Relaxed crystal structures

DySbO4 (P-1), relaxed in r2SCAN:
{"group": "P-1", "cell": {"a": 5.346, "b": 7.486, "c": 7.588, "alpha": 81.07, "beta": 88.22, "gamma": 89.7}, "sites": [["Dy", "2i", 0.2146, 0.3925, 0.3438], ["Dy", "2i", 0.2655, 0.8882, 0.3658], ["Sb", "2i", 0.2378, 0.3049, 0.8363], ["Sb", "2i", 0.2751, 0.8076, 0.8363], ["O", "2i", 0.0079, 0.8815, 0.6701], ["O", "2i", 0.038, 0.3259, 0.6145], ["O", "2i", 0.0882, 0.8086, 0.0647], ["O", "2i", 0.1292, 0.5608, 0.8314], ["O", "2i", 0.3879, 0.0599, 0.8282], ["O", "2i", 0.4021, 0.3047, 0.0673], ["O", "2i", 0.4719, 0.622, 0.3156], ["O", "2i", 0.4904, 0.8238, 0.6125]]}

DyTaO4 (P-1), relaxed in r2SCAN:
{"group": "P-1", "cell": {"a": 5.307, "b": 7.538, "c": 7.517, "alpha": 81.63, "beta": 89.03, "gamma": 89.84}, "sites": [["Dy", "2i", 0.2155, 0.3907, 0.3474], ["Dy", "2i", 0.2727, 0.8891, 0.3614], ["Ta", "2i", 0.2341, 0.3126, 0.8346], ["Ta", "2i", 0.2747, 0.814, 0.8366], ["O", "2i", 0.009, 0.8812, 0.6701], ["O", "2i", 0.0216, 0.3294, 0.6118], ["O", "2i", 0.0951, 0.8107, 0.0653], ["O", "2i", 0.1329, 0.5633, 0.832], ["O", "2i", 0.3779, 0.0632, 0.83], ["O", "2i", 0.4, 0.3081, 0.067], ["O", "2i", 0.4872, 0.62, 0.3228], ["O", "2i", 0.4957, 0.8285, 0.6097]]}
